Relaxed structures from a DFT study of a neutral As atom on Si's site in H-covered Si(001)-2×1, strained by +1.5% in its plane

They can include metastable forms and reference structures, such as a clean host or a free molecule. Learned potentials proposed many of the starting structures, and made any amorphous part.

A slab (AsH48Si223, net moment 1 μB), relaxed in r2SCAN+rVV10 with the first 64 atoms held:
272
Lattice="15.6054 0 0 0 15.6054 0 0 0 32.5" pbc="T T F"
H 1.144 1.951 6
H 2.758 1.951 6
H 5.045 1.951 6
H 6.659 1.951 6
H 8.946 1.951 6
H 10.56 1.951 6
H 12.848 1.951 6
H 14.462 1.951 6
H 1.144 5.852 6
H 2.758 5.852 6
H 5.045 5.852 6
H 6.659 5.852 6
H 8.946 5.852 6
H 10.56 5.852 6
H 12.848 5.852 6
H 14.462 5.852 6
H 1.144 9.753 6
H 2.758 9.753 6
H 5.045 9.753 6
H 6.659 9.753 6
H 8.946 9.753 6
H 10.56 9.753 6
H 12.848 9.753 6
H 14.462 9.753 6
H 1.144 13.655 6
H 2.758 13.655 6
H 5.045 13.655 6
H 6.659 13.655 6
H 8.946 13.655 6
H 10.56 13.655 6
H 12.848 13.655 6
H 14.462 13.655 6
Si 0 1.951 6.955
Si 3.901 1.951 6.955
Si 7.803 1.951 6.955
Si 11.704 1.951 6.955
Si 0 5.852 6.955
Si 3.901 5.852 6.955
Si 7.803 5.852 6.955
Si 11.704 5.852 6.955
Si 0 9.753 6.955
Si 3.901 9.753 6.955
Si 7.803 9.753 6.955
Si 11.704 9.753 6.955
Si 0 13.655 6.955
Si 3.901 13.655 6.955
Si 7.803 13.655 6.955
Si 11.704 13.655 6.955
Si 0 0 8.3
Si 3.901 0 8.3
Si 7.803 0 8.3
Si 11.704 0 8.3
Si 0 3.901 8.3
Si 3.901 3.901 8.3
Si 7.803 3.901 8.3
Si 11.704 3.901 8.3
Si 0 7.803 8.3
Si 3.901 7.803 8.3
Si 7.803 7.803 8.3
Si 11.704 7.803 8.3
Si 0 11.704 8.3
Si 3.901 11.704 8.3
Si 7.803 11.704 8.3
Si 11.704 11.704 8.3
Si 1.951 0 9.639
Si 5.852 0 9.646
Si 9.753 0 9.639
Si 13.655 0 9.646
Si 1.951 3.901 9.639
Si 5.852 3.901 9.646
Si 9.753 3.901 9.639
Si 13.655 3.901 9.646
Si 1.951 7.803 9.639
Si 5.852 7.803 9.645
Si 9.753 7.803 9.639
Si 13.655 7.803 9.646
Si 1.951 11.704 9.639
Si 5.852 11.704 9.646
Si 9.753 11.704 9.639
Si 13.655 11.704 9.646
Si 1.951 1.951 10.979
Si 5.852 1.951 10.991
Si 9.753 1.951 10.979
Si 13.655 1.951 10.991
Si 1.951 5.852 10.979
Si 5.852 5.852 10.991
Si 9.753 5.852 10.979
Si 13.655 5.852 10.991
Si 1.951 9.753 10.979
Si 5.852 9.753 10.991
Si 9.753 9.753 10.979
Si 13.655 9.753 10.991
Si 1.951 13.655 10.98
Si 5.852 13.655 10.991
Si 9.753 13.655 10.98
Si 13.655 13.655 10.991
Si 0.007 1.95 12.328
Si 3.894 1.951 12.328
Si 7.81 1.95 12.328
Si 11.697 1.951 12.328
Si 0.007 5.852 12.328
Si 3.894 5.852 12.328
Si 7.81 5.852 12.328
Si 11.697 5.852 12.328
Si 0.007 9.753 12.328
Si 3.894 9.754 12.328
Si 7.81 9.753 12.328
Si 11.697 9.754 12.328
Si 0.006 13.654 12.329
Si 3.895 13.655 12.329
Si 7.81 13.655 12.329
Si 11.697 13.655 12.329
Si 0.01 0 13.672
Si 3.891 0.001 13.671
Si 7.813 0 13.672
Si 11.693 0 13.672
Si 0.011 3.901 13.671
Si 3.89 3.902 13.671
Si 7.813 3.901 13.671
Si 11.694 3.902 13.671
Si 0.011 7.802 13.672
Si 3.891 7.803 13.671
Si 7.813 7.802 13.671
Si 11.694 7.803 13.671
Si 0.01 11.703 13.671
Si 3.891 11.704 13.672
Si 7.813 11.704 13.672
Si 11.693 11.704 13.672
Si 1.95 0 15.036
Si 5.853 0 14.991
Si 9.753 -0.001 15.037
Si 13.654 0 14.991
Si 1.951 3.901 15.036
Si 5.852 3.901 14.99
Si 9.753 3.9 15.036
Si 13.655 3.901 14.99
Si 1.951 7.803 15.036
Si 5.852 7.803 14.99
Si 9.753 7.804 15.036
Si 13.655 7.803 14.99
Si 1.951 11.704 15.036
Si 5.852 11.704 14.991
Si 9.753 11.705 15.037
Si 13.654 11.704 14.991
Si 5.85 1.951 16.325
Si 13.657 1.951 16.325
Si 5.849 5.852 16.322
Si 13.658 5.852 16.322
Si 5.85 9.753 16.325
Si 13.656 9.753 16.325
Si 5.851 13.655 16.324
Si 13.655 13.655 16.324
Si 1.951 1.95 16.388
Si 9.754 1.951 16.39
Si 1.951 5.852 16.389
Si 9.753 5.852 16.387
Si 1.951 9.754 16.388
Si 9.753 9.753 16.391
Si 1.951 13.655 16.389
Si 9.753 13.655 16.392
Si 3.935 1.948 17.697
Si 7.77 1.946 17.698
Si 11.737 1.946 17.698
Si 15.572 1.948 17.696
Si 3.936 5.852 17.697
Si 7.766 5.852 17.692
Si 11.741 5.852 17.692
Si 15.571 5.852 17.697
Si 3.935 9.756 17.696
Si 7.77 9.758 17.698
Si 11.737 9.758 17.698
Si 15.572 9.756 17.696
Si 3.937 13.655 17.696
Si 7.766 13.655 17.698
Si 11.741 13.655 17.698
Si 15.57 13.655 17.696
Si 3.949 -0.001 19.04
Si 3.946 3.9 19.036
Si 7.738 3.903 19.033
Si 11.769 3.903 19.033
Si 15.561 3.9 19.036
Si 3.946 7.804 19.036
Si 7.738 7.801 19.033
Si 11.769 7.801 19.033
Si 15.561 7.804 19.036
Si 3.95 11.706 19.04
Si 7.752 11.706 19.042
Si 11.755 11.706 19.043
Si 15.557 11.705 19.04
Si 7.751 15.603 19.043
Si 11.755 15.603 19.042
Si 15.557 15.604 19.04
Si 9.754 3.821 20.231
Si 9.753 7.883 20.231
Si 1.951 3.899 20.276
Si 1.951 7.805 20.276
Si 1.951 11.706 20.275
Si 9.753 11.715 20.271
Si 1.95 15.604 20.275
Si 9.753 15.594 20.27
Si 5.844 3.893 20.48
Si 13.662 3.894 20.48
Si 5.845 7.81 20.48
Si 13.663 7.811 20.48
Si 5.849 11.709 20.483
Si 13.657 11.708 20.483
Si 5.85 15.601 20.483
Si 13.657 15.601 20.483
As 9.753 5.852 21.521
Si 1.951 1.948 21.574
Si 9.753 1.925 21.58
Si 1.951 5.852 21.572
Si 1.951 9.756 21.574
Si 9.753 9.779 21.58
Si 1.951 13.655 21.577
Si 9.753 13.655 21.575
Si 5.84 5.852 21.842
Si 13.667 5.852 21.842
Si 5.847 1.945 21.864
Si 13.66 1.945 21.864
Si 5.847 9.759 21.864
Si 13.66 9.759 21.864
Si 5.851 13.655 21.87
Si 13.656 13.655 21.87
Si 0.126 1.947 23.073
Si 3.776 1.948 23.073
Si 7.922 1.937 23.063
Si 11.585 1.937 23.063
Si 0.124 5.852 23.076
Si 3.777 5.852 23.076
Si 7.902 5.852 23.074
Si 11.605 5.852 23.073
Si 0.126 9.756 23.073
Si 3.776 9.756 23.073
Si 7.922 9.767 23.063
Si 11.585 9.767 23.063
Si 0.124 13.655 23.074
Si 3.778 13.655 23.074
Si 7.926 13.655 23.07
Si 11.581 13.655 23.07
Si 8.553 3.89 24.233
Si 10.955 3.89 24.232
Si 8.552 7.814 24.233
Si 10.954 7.814 24.232
Si 3.156 -0.001 24.272
Si 0.745 3.899 24.268
Si 3.157 3.899 24.269
Si 0.745 7.805 24.268
Si 3.157 7.805 24.268
Si 0.745 11.705 24.272
Si 3.156 11.705 24.272
Si 8.549 11.708 24.264
Si 10.958 11.708 24.264
Si 0.745 15.604 24.272
Si 8.549 15.601 24.265
Si 10.958 15.601 24.264
H 8.027 3.946 25.629
H 11.48 3.946 25.629
H 8.027 7.758 25.63
H 11.48 7.758 25.629
H 0.227 0.002 25.673
H 3.673 0.002 25.673
H 8.029 0.006 25.665
H 11.477 0.007 25.665
H 0.23 3.901 25.671
H 3.672 3.902 25.671
H 0.231 7.802 25.671
H 3.672 7.803 25.67
H 0.228 11.702 25.673
H 3.674 11.702 25.673
H 8.029 11.697 25.665
H 11.478 11.697 25.664

A slab (AsH48Si223, net moment 0.9 μB), relaxed in r2SCAN+rVV10 with the first 64 atoms held:
272
Lattice="15.6054 0 0 0 15.6054 0 0 0 32.5" pbc="T T F"
H 1.144 1.951 6
H 2.758 1.951 6
H 5.045 1.951 6
H 6.659 1.951 6
H 8.946 1.951 6
H 10.56 1.951 6
H 12.848 1.951 6
H 14.462 1.951 6
H 1.144 5.852 6
H 2.758 5.852 6
H 5.045 5.852 6
H 6.659 5.852 6
H 8.946 5.852 6
H 10.56 5.852 6
H 12.848 5.852 6
H 14.462 5.852 6
H 1.144 9.753 6
H 2.758 9.753 6
H 5.045 9.753 6
H 6.659 9.753 6
H 8.946 9.753 6
H 10.56 9.753 6
H 12.848 9.753 6
H 14.462 9.753 6
H 1.144 13.655 6
H 2.758 13.655 6
H 5.045 13.655 6
H 6.659 13.655 6
H 8.946 13.655 6
H 10.56 13.655 6
H 12.848 13.655 6
H 14.462 13.655 6
Si 0 1.951 6.955
Si 3.901 1.951 6.955
Si 7.803 1.951 6.955
Si 11.704 1.951 6.955
Si 0 5.852 6.955
Si 3.901 5.852 6.955
Si 7.803 5.852 6.955
Si 11.704 5.852 6.955
Si 0 9.753 6.955
Si 3.901 9.753 6.955
Si 7.803 9.753 6.955
Si 11.704 9.753 6.955
Si 0 13.655 6.955
Si 3.901 13.655 6.955
Si 7.803 13.655 6.955
Si 11.704 13.655 6.955
Si 0 0 8.3
Si 3.901 0 8.3
Si 7.803 0 8.3
Si 11.704 0 8.3
Si 0 3.901 8.3
Si 3.901 3.901 8.3
Si 7.803 3.901 8.3
Si 11.704 3.901 8.3
Si 0 7.803 8.3
Si 3.901 7.803 8.3
Si 7.803 7.803 8.3
Si 11.704 7.803 8.3
Si 0 11.704 8.3
Si 3.901 11.704 8.3
Si 7.803 11.704 8.3
Si 11.704 11.704 8.3
Si 1.951 0 9.639
Si 5.852 0 9.645
Si 9.753 0 9.639
Si 13.655 0 9.646
Si 1.951 3.901 9.639
Si 5.852 3.901 9.646
Si 9.753 3.901 9.639
Si 13.655 3.901 9.646
Si 1.951 7.803 9.639
Si 5.852 7.803 9.646
Si 9.753 7.803 9.639
Si 13.655 7.803 9.646
Si 1.951 11.704 9.638
Si 5.852 11.704 9.646
Si 9.753 11.704 9.639
Si 13.655 11.704 9.646
Si 1.95 1.951 10.979
Si 5.852 1.951 10.991
Si 9.754 1.951 10.979
Si 13.655 1.951 10.992
Si 1.95 5.852 10.979
Si 5.852 5.852 10.991
Si 9.754 5.852 10.978
Si 13.655 5.852 10.992
Si 1.95 9.753 10.978
Si 5.852 9.754 10.991
Si 9.754 9.753 10.979
Si 13.655 9.753 10.992
Si 1.95 13.655 10.979
Si 5.852 13.655 10.991
Si 9.754 13.655 10.979
Si 13.654 13.654 10.992
Si 7.811 1.95 12.327
Si 0.008 1.951 12.328
Si 3.894 1.95 12.327
Si 11.696 1.951 12.328
Si 0.008 5.852 12.328
Si 3.894 5.851 12.327
Si 7.81 5.851 12.327
Si 11.696 5.852 12.327
Si 0.008 9.753 12.327
Si 3.894 9.754 12.327
Si 7.81 9.754 12.327
Si 11.696 9.754 12.328
Si 0.008 13.654 12.328
Si 3.893 13.656 12.327
Si 7.811 13.655 12.327
Si 11.696 13.655 12.328
Si 0.01 -0.001 13.669
Si 3.89 0 13.67
Si 7.814 0 13.67
Si 11.694 0 13.669
Si 0.011 3.902 13.671
Si 3.889 3.901 13.669
Si 7.815 3.9 13.669
Si 11.693 3.902 13.671
Si 0.01 7.802 13.67
Si 3.889 7.803 13.668
Si 7.815 7.802 13.668
Si 11.694 7.803 13.67
Si 0.011 11.703 13.671
Si 3.889 11.705 13.669
Si 7.815 11.704 13.669
Si 11.693 11.704 13.671
Si 1.95 0 15.034
Si 5.852 0 14.986
Si 9.754 0 15.034
Si 13.655 0 14.987
Si 1.951 3.899 15.036
Si 5.852 3.896 14.984
Si 9.753 3.898 15.036
Si 13.655 3.9 14.989
Si 1.951 7.803 15.035
Si 5.852 7.803 14.982
Si 9.753 7.802 15.035
Si 13.655 7.803 14.988
Si 1.951 11.707 15.036
Si 5.852 11.709 14.984
Si 9.753 11.707 15.036
Si 13.655 11.705 14.989
Si 5.852 1.949 16.319
Si 13.655 1.95 16.32
Si 5.852 5.85 16.308
Si 13.655 5.851 16.319
Si 5.852 9.756 16.308
Si 13.655 9.754 16.319
Si 5.852 13.656 16.319
Si 13.655 13.655 16.32
Si 1.948 1.948 16.387
Si 9.756 1.948 16.387
Si 1.946 5.854 16.387
Si 9.758 5.854 16.387
Si 1.946 9.751 16.387
Si 9.758 9.751 16.387
Si 1.949 13.657 16.387
Si 9.756 13.657 16.387
Si 3.937 1.944 17.691
Si 7.768 1.945 17.69
Si 11.741 1.948 17.695
Si 15.568 1.949 17.695
Si 3.943 5.834 17.685
Si 7.761 5.834 17.685
Si 11.742 5.849 17.696
Si 15.568 5.85 17.697
Si 3.943 9.771 17.685
Si 7.761 9.772 17.685
Si 11.742 9.756 17.697
Si 15.568 9.756 17.696
Si 3.936 13.661 17.69
Si 7.768 13.661 17.691
Si 11.742 13.657 17.695
Si 15.568 13.657 17.695
Si 3.95 0 19.035
Si 7.755 0 19.035
Si 11.756 0 19.038
Si 15.554 0 19.038
Si 3.946 3.892 19.033
Si 7.757 3.892 19.033
Si 11.757 3.898 19.036
Si 15.552 3.899 19.036
Si 3.89 7.803 18.983
Si 7.814 7.803 18.983
Si 11.76 7.803 19.03
Si 15.549 7.803 19.03
Si 3.947 11.713 19.033
Si 7.758 11.714 19.033
Si 11.757 11.707 19.036
Si 15.552 11.707 19.036
Si 1.95 0 20.269
Si 9.754 0 20.269
Si 1.948 3.896 20.268
Si 9.756 3.896 20.268
Si 1.936 7.803 20.28
Si 9.768 7.803 20.28
Si 1.948 11.709 20.268
Si 9.757 11.71 20.268
Si 5.852 0 20.475
Si 13.655 0 20.485
Si 5.852 3.882 20.464
Si 13.655 3.899 20.484
As 5.852 7.803 20.47
Si 13.655 7.803 20.485
Si 5.852 11.723 20.464
Si 13.655 11.706 20.484
Si 1.95 1.948 21.57
Si 9.755 1.948 21.57
Si 1.945 5.847 21.564
Si 9.759 5.847 21.564
Si 1.945 9.758 21.564
Si 9.759 9.759 21.564
Si 1.949 13.657 21.57
Si 9.754 13.657 21.57
Si 5.852 1.945 21.865
Si 13.655 1.951 21.868
Si 5.852 5.787 21.892
Si 13.655 5.851 21.865
Si 5.852 9.818 21.892
Si 13.655 9.755 21.865
Si 5.852 13.66 21.865
Si 13.654 13.655 21.868
Si 0.125 1.95 23.07
Si 3.779 1.947 23.064
Si 7.926 1.947 23.064
Si 11.579 1.949 23.071
Si 0.124 5.852 23.069
Si 3.765 5.855 23.064
Si 7.939 5.854 23.064
Si 11.579 5.852 23.069
Si 0.125 9.754 23.069
Si 3.765 9.751 23.064
Si 7.939 9.751 23.064
Si 11.58 9.753 23.069
Si 0.125 13.656 23.071
Si 3.778 13.658 23.064
Si 7.925 13.658 23.064
Si 11.579 13.655 23.07
Si 0.748 0 24.267
Si 3.159 0 24.265
Si 8.545 0 24.266
Si 10.956 0 24.267
Si 0.751 3.902 24.263
Si 3.164 3.897 24.26
Si 8.54 3.897 24.26
Si 10.953 3.901 24.263
Si 0.748 7.803 24.264
Si 3.159 7.803 24.265
Si 8.545 7.803 24.265
Si 10.956 7.803 24.264
Si 0.751 11.704 24.263
Si 3.164 11.708 24.26
Si 8.54 11.708 24.26
Si 10.953 11.704 24.263
H 0.233 0 25.67
H 3.681 0 25.665
H 8.023 0 25.665
H 11.471 0 25.669
H 0.244 3.908 25.668
H 3.689 3.912 25.658
H 8.015 3.912 25.658
H 11.46 3.908 25.668
H 0.236 7.803 25.667
H 3.69 7.802 25.661
H 8.014 7.803 25.661
H 11.468 7.803 25.667
H 0.244 11.697 25.668
H 3.689 11.694 25.658
H 8.015 11.693 25.658
H 11.46 11.697 25.668

A slab (AsH48Si223, net moment 0.9 μB), relaxed in r2SCAN+rVV10 with the first 64 atoms held:
272
Lattice="15.6054 0 0 0 15.6054 0 0 0 32.5" pbc="T T F"
H 1.144 1.951 6
H 2.758 1.951 6
H 5.045 1.951 6
H 6.659 1.951 6
H 8.946 1.951 6
H 10.56 1.951 6
H 12.848 1.951 6
H 14.462 1.951 6
H 1.144 5.852 6
H 2.758 5.852 6
H 5.045 5.852 6
H 6.659 5.852 6
H 8.946 5.852 6
H 10.56 5.852 6
H 12.848 5.852 6
H 14.462 5.852 6
H 1.144 9.753 6
H 2.758 9.753 6
H 5.045 9.753 6
H 6.659 9.753 6
H 8.946 9.753 6
H 10.56 9.753 6
H 12.848 9.753 6
H 14.462 9.753 6
H 1.144 13.655 6
H 2.758 13.655 6
H 5.045 13.655 6
H 6.659 13.655 6
H 8.946 13.655 6
H 10.56 13.655 6
H 12.848 13.655 6
H 14.462 13.655 6
Si 0 1.951 6.955
Si 3.901 1.951 6.955
Si 7.803 1.951 6.955
Si 11.704 1.951 6.955
Si 0 5.852 6.955
Si 3.901 5.852 6.955
Si 7.803 5.852 6.955
Si 11.704 5.852 6.955
Si 0 9.753 6.955
Si 3.901 9.753 6.955
Si 7.803 9.753 6.955
Si 11.704 9.753 6.955
Si 0 13.655 6.955
Si 3.901 13.655 6.955
Si 7.803 13.655 6.955
Si 11.704 13.655 6.955
Si 0 0 8.3
Si 3.901 0 8.3
Si 7.803 0 8.3
Si 11.704 0 8.3
Si 0 3.901 8.3
Si 3.901 3.901 8.3
Si 7.803 3.901 8.3
Si 11.704 3.901 8.3
Si 0 7.803 8.3
Si 3.901 7.803 8.3
Si 7.803 7.803 8.3
Si 11.704 7.803 8.3
Si 0 11.704 8.3
Si 3.901 11.704 8.3
Si 7.803 11.704 8.3
Si 11.704 11.704 8.3
Si 1.951 0 9.64
Si 5.852 0 9.646
Si 9.753 0 9.639
Si 13.655 0 9.646
Si 1.951 3.901 9.639
Si 5.852 3.901 9.645
Si 9.753 3.901 9.639
Si 13.655 3.901 9.645
Si 1.951 7.803 9.639
Si 5.852 7.803 9.645
Si 9.753 7.803 9.638
Si 13.655 7.803 9.645
Si 1.951 11.704 9.639
Si 5.852 11.704 9.645
Si 9.753 11.704 9.639
Si 13.655 11.704 9.645
Si 1.951 1.952 10.98
Si 5.852 1.951 10.991
Si 9.753 1.951 10.979
Si 13.655 1.951 10.991
Si 1.951 5.852 10.979
Si 5.852 5.852 10.99
Si 9.753 5.852 10.978
Si 13.655 5.852 10.99
Si 1.951 9.753 10.979
Si 5.852 9.753 10.99
Si 9.753 9.753 10.978
Si 13.655 9.753 10.99
Si 1.951 13.654 10.98
Si 5.852 13.654 10.991
Si 9.753 13.654 10.979
Si 13.655 13.654 10.991
Si 0.007 1.951 12.328
Si 3.895 1.952 12.328
Si 7.81 1.95 12.327
Si 11.697 1.951 12.327
Si 0.007 5.852 12.327
Si 3.894 5.852 12.327
Si 7.81 5.851 12.326
Si 11.697 5.852 12.326
Si 0.007 9.753 12.327
Si 3.894 9.754 12.327
Si 7.81 9.754 12.326
Si 11.697 9.754 12.326
Si 0.007 13.654 12.328
Si 3.895 13.654 12.328
Si 7.81 13.655 12.327
Si 11.697 13.655 12.327
Si 0.012 0 13.669
Si 3.89 0 13.669
Si 7.813 0 13.67
Si 11.693 0 13.67
Si 0.01 3.903 13.672
Si 3.891 3.903 13.672
Si 7.813 3.902 13.67
Si 11.694 3.902 13.67
Si 0.012 7.802 13.67
Si 3.89 7.803 13.67
Si 7.812 7.803 13.668
Si 11.694 7.803 13.668
Si 0.01 11.702 13.672
Si 3.891 11.703 13.672
Si 7.813 11.703 13.67
Si 11.694 11.704 13.67
Si 1.951 0 15.033
Si 5.851 0 14.986
Si 9.753 0 15.034
Si 13.656 0 14.986
Si 1.951 3.901 15.034
Si 5.854 3.901 14.989
Si 9.753 3.898 15.033
Si 13.653 3.901 14.989
Si 1.951 7.803 15.034
Si 5.852 7.803 14.986
Si 9.753 7.803 15.029
Si 13.655 7.803 14.986
Si 1.951 11.705 15.034
Si 5.854 11.704 14.989
Si 9.753 11.708 15.033
Si 13.653 11.704 14.989
Si 5.85 1.95 16.32
Si 13.657 1.95 16.32
Si 5.848 5.856 16.321
Si 13.66 5.856 16.321
Si 5.847 9.75 16.321
Si 13.659 9.75 16.321
Si 5.85 13.656 16.32
Si 13.657 13.656 16.32
Si 9.753 1.949 16.389
Si 1.951 1.95 16.386
Si 1.951 5.852 16.385
Si 9.754 5.853 16.381
Si 1.951 9.754 16.385
Si 9.753 9.752 16.381
Si 1.951 13.655 16.386
Si 9.753 13.656 16.389
Si 3.936 1.949 17.692
Si 7.765 1.945 17.69
Si 11.742 1.945 17.69
Si 15.571 1.949 17.692
Si 3.935 5.849 17.694
Si 7.772 5.835 17.688
Si 11.735 5.835 17.688
Si 15.572 5.849 17.694
Si 3.935 9.757 17.694
Si 7.772 9.77 17.688
Si 11.735 9.77 17.688
Si 15.572 9.756 17.694
Si 3.936 13.657 17.692
Si 7.765 13.66 17.69
Si 11.742 13.66 17.69
Si 15.571 13.656 17.692
Si 3.949 0 19.035
Si 7.751 0 19.036
Si 11.756 0 19.037
Si 15.558 0 19.035
Si 3.948 3.899 19.034
Si 7.744 3.892 19.035
Si 11.763 3.892 19.035
Si 15.559 3.898 19.034
Si 3.945 7.803 19.027
Si 7.699 7.803 19.002
Si 11.808 7.803 19.003
Si 15.562 7.803 19.027
Si 3.948 11.707 19.034
Si 7.743 11.714 19.034
Si 11.763 11.714 19.035
Si 15.559 11.707 19.034
Si 9.753 3.882 20.247
Si 9.753 11.724 20.247
Si 1.951 0 20.27
Si 9.753 0 20.264
Si 1.951 3.899 20.271
Si 1.951 7.803 20.275
As 9.753 7.803 20.268
Si 1.951 11.707 20.271
Si 5.85 0 20.477
Si 13.657 0 20.477
Si 5.846 3.895 20.477
Si 13.661 3.895 20.478
Si 5.835 7.803 20.491
Si 13.672 7.803 20.491
Si 5.846 11.711 20.477
Si 13.661 11.711 20.477
Si 1.951 1.949 21.569
Si 9.753 1.945 21.566
Si 1.951 5.849 21.567
Si 9.754 5.795 21.585
Si 1.951 9.756 21.567
Si 9.753 9.81 21.585
Si 1.951 13.656 21.569
Si 9.753 13.66 21.566
Si 5.848 1.947 21.861
Si 13.659 1.947 21.861
Si 5.84 5.845 21.855
Si 13.667 5.845 21.855
Si 5.84 9.76 21.855
Si 13.667 9.761 21.855
Si 5.848 13.658 21.861
Si 13.659 13.658 21.861
Si 0.125 1.949 23.068
Si 3.777 1.949 23.068
Si 7.924 1.948 23.058
Si 11.583 1.948 23.058
Si 0.129 5.851 23.07
Si 3.773 5.851 23.07
Si 7.911 5.859 23.056
Si 11.596 5.859 23.056
Si 7.911 9.747 23.056
Si 11.595 9.747 23.056
Si 0.129 9.755 23.07
Si 3.773 9.755 23.07
Si 0.125 13.656 23.067
Si 3.777 13.656 23.068
Si 7.924 13.657 23.058
Si 11.583 13.657 23.058
Si 8.549 3.904 24.237
Si 10.958 3.904 24.237
Si 8.549 7.803 24.246
Si 10.958 7.803 24.246
Si 8.549 11.702 24.237
Si 10.958 11.701 24.237
Si 0.745 0 24.265
Si 3.156 0 24.265
Si 8.549 0 24.255
Si 10.958 0 24.255
Si 0.745 3.898 24.264
Si 3.157 3.898 24.264
Si 0.745 7.803 24.265
Si 3.157 7.803 24.265
Si 0.745 11.707 24.264
Si 3.156 11.707 24.264
H 8.035 3.935 25.639
H 11.472 3.935 25.639
H 8.028 7.802 25.645
H 11.48 7.803 25.645
H 8.035 11.669 25.639
H 11.472 11.669 25.639
H 0.227 0 25.666
H 3.674 0 25.666
H 8.03 0 25.655
H 11.477 0 25.655
H 0.229 3.902 25.666
H 3.674 3.902 25.666
H 0.229 7.803 25.666
H 3.673 7.803 25.666
H 0.228 11.703 25.666
H 3.673 11.703 25.665
